Relaxed structures: Im-3m Na(111) on Cmce Ga(001)

4 cells of Na(111) on 7 of Ga(001), with [1-10] along [1-30]; the film is strained by −0.2% and −2.4% in the plane and +1.2% along its normal. The learned potential PET-MAD placed the film on the substrate, for up to three pairs of terminations. DFT then relaxed up to 6 Å on each side of the interface, with the rest of the substrate held and the rest of the film rigid, and the same atoms of each slab alone.

The interface (Ga84Na40), relaxed in r2SCAN+rVV10:
124
Lattice="-10.9055 3.8449 0 1.9748 -11.5346 0 0 0 38.4" pbc="T T F"
Ga -2.507 -9.657 7.605
Ga -6.8 -6.99 7.58
Ga -2.409 -6.99 7.58
Ga -9.021 -5.812 7.605
Ga -4.629 -5.812 7.605
Ga -0.238 -5.812 7.605
Ga -8.922 -3.145 7.58
Ga -4.531 -3.145 7.58
Ga -0.139 -3.145 7.58
Ga -6.751 -1.967 7.605
Ga -2.36 -1.967 7.605
Ga -6.653 0.7 7.58
Ga -2.261 0.7 7.58
Ga -8.873 1.877 7.605
Ga -3.567 -8.165 9.601
Ga 0.825 -8.165 9.601
Ga -5.689 -4.32 9.601
Ga -1.298 -4.32 9.601
Ga -7.811 -0.476 9.601
Ga -3.42 -0.476 9.601
Ga -9.934 3.369 9.601
Ga 0.852 -10.807 10.137
Ga -5.662 -6.962 10.137
Ga -1.27 -6.962 10.137
Ga -7.784 -3.117 10.137
Ga -3.392 -3.117 10.137
Ga -9.906 0.728 10.137
Ga -5.514 0.728 10.137
Ga -2.3 -9.013 11.781
Ga -8.813 -5.168 11.781
Ga -4.422 -5.168 11.781
Ga -0.03 -5.168 11.781
Ga -6.544 -1.323 11.781
Ga -2.152 -1.323 11.781
Ga -8.666 2.522 11.781
Ga -0.266 -10.212 12.499
Ga -6.78 -6.367 12.499
Ga -2.389 -6.367 12.499
Ga -8.902 -2.522 12.499
Ga -4.511 -2.522 12.499
Ga -0.119 -2.522 12.499
Ga -6.633 1.323 12.499
Ga -3.523 -8.289 13.986
Ga 0.868 -8.289 13.986
Ga -5.646 -4.444 13.986
Ga -1.254 -4.444 13.986
Ga -7.768 -0.6 13.986
Ga -3.376 -0.6 13.986
Ga -9.89 3.245 13.986
Ga 0.955 -10.931 14.745
Ga -5.567 -7.121 14.716
Ga -7.696 -3.28 14.744
Ga -3.282 -3.246 14.73
Ga -9.814 0.561 14.725
Ga -5.409 0.594 14.738
Ga -1.172 -7.107 14.754
Ga -4.417 -5.191 16.194
Ga -6.578 -1.325 16.243
Ga -2.35 -9.005 16.289
Ga -0.093 -5.159 16.303
Ga -8.887 -5.149 16.345
Ga -2.216 -1.261 16.28
Ga -8.688 2.502 16.256
Ga -6.819 -6.371 16.921
Ga -0.171 -2.458 16.896
Ga -0.309 -10.182 17.009
Ga -2.419 -6.381 17.015
Ga -8.936 -2.504 16.972
Ga -4.502 -2.446 16.954
Ga -6.64 1.337 17
Ga -5.623 -4.445 18.364
Ga -1.288 -4.47 18.592
Ga -7.682 -0.73 18.575
Ga -9.762 3.228 18.581
Ga -3.457 -8.405 18.681
Ga 0.806 -8.271 18.702
Ga -3.206 -0.64 18.701
Ga -9.816 0.564 19.011
Ga 1.07 -10.797 19.232
Ga -5.487 -6.977 19.162
Ga -7.726 -3.39 19.195
Ga -3.442 -3.246 19.231
Ga -5.407 0.412 19.207
Ga -1.359 -7.063 19.367
Na 0.928 -5.729 20.45
Na -1.016 -1.897 20.385
Na -7.62 1.814 20.396
Na -1.292 -9.704 20.794
Na -5.565 -4.535 21.131
Na -7.519 -7.342 21.419
Na -6.938 -1.425 21.409
Na -2.157 -4.745 21.467
Na -3.656 -7.519 21.8
Na -9.142 -4.675 21.816
Na -3.833 -1.369 21.874
Na -9.871 0.661 22.766
Na -0.368 -6.521 23.812
Na -1.067 -0.325 23.792
Na -6.324 1.115 23.758
Na -5.553 -4.492 24.157
Na -1.292 -9.576 24.949
Na -6.599 -7.779 24.864
Na -2.214 -3.65 24.901
Na -7.863 -1.943 24.859
Na -3.418 -6.997 26.148
Na -8.871 -5.075 26.148
Na -4.406 -1.23 26.148
Na -9.859 0.692 26.148
Na -0.113 -6.343 27.408
Na -5.566 -4.421 27.408
Na -1.101 -0.576 27.408
Na -6.553 1.346 27.408
Na -1.272 -9.537 28.698
Na -6.725 -7.615 28.698
Na -2.26 -3.77 28.698
Na -7.713 -1.847 28.698
Na -3.417 -6.954 29.7
Na -8.87 -5.031 29.7
Na -4.405 -1.186 29.7
Na -9.857 0.736 29.7
Na -0.109 -6.283 30.929
Na -5.562 -4.361 30.929
Na -1.097 -0.516 30.929
Na -6.55 1.406 30.929

The strained slab of Im-3m Na(111) alone (Na40), relaxed in r2SCAN+rVV10:
40
Lattice="-10.9055 3.8449 0 1.9748 -11.5346 0 0 0 24" pbc="T T F"
Na -1.034 -0.615 6.646
Na 0.045 -6.475 6.663
Na -5.704 -4.498 6.65
Na -6.615 1.098 6.651
Na -2.275 -3.879 7.82
Na -1.319 -9.628 7.932
Na -6.67 -7.737 7.968
Na -7.706 -1.952 8.155
Na -3.392 -7.037 8.868
Na -8.895 -5.187 8.901
Na -4.37 -1.309 8.89
Na -9.904 0.637 8.891
Na -0.105 -6.406 10.217
Na -5.576 -4.482 10.215
Na -1.1 -0.653 10.217
Na -6.559 1.282 10.21
Na -1.282 -9.585 11.507
Na -6.727 -7.667 11.521
Na -2.272 -3.824 11.459
Na -7.715 -1.906 11.595
Na -3.427 -7.004 12.573
Na -8.879 -5.081 12.573
Na -4.414 -1.236 12.573
Na -9.867 0.686 12.573
Na -0.122 -6.349 13.833
Na -5.574 -4.427 13.833
Na -1.109 -0.582 13.833
Na -6.562 1.34 13.833
Na -1.281 -9.543 15.122
Na -6.733 -7.621 15.122
Na -2.268 -3.776 15.122
Na -7.721 -1.854 15.122
Na -3.425 -6.96 16.124
Na -8.878 -5.038 16.124
Na -4.413 -1.193 16.124
Na -9.866 0.73 16.124
Na -0.118 -6.29 17.354
Na -5.57 -4.367 17.354
Na -1.105 -0.522 17.354
Na -6.558 1.4 17.354
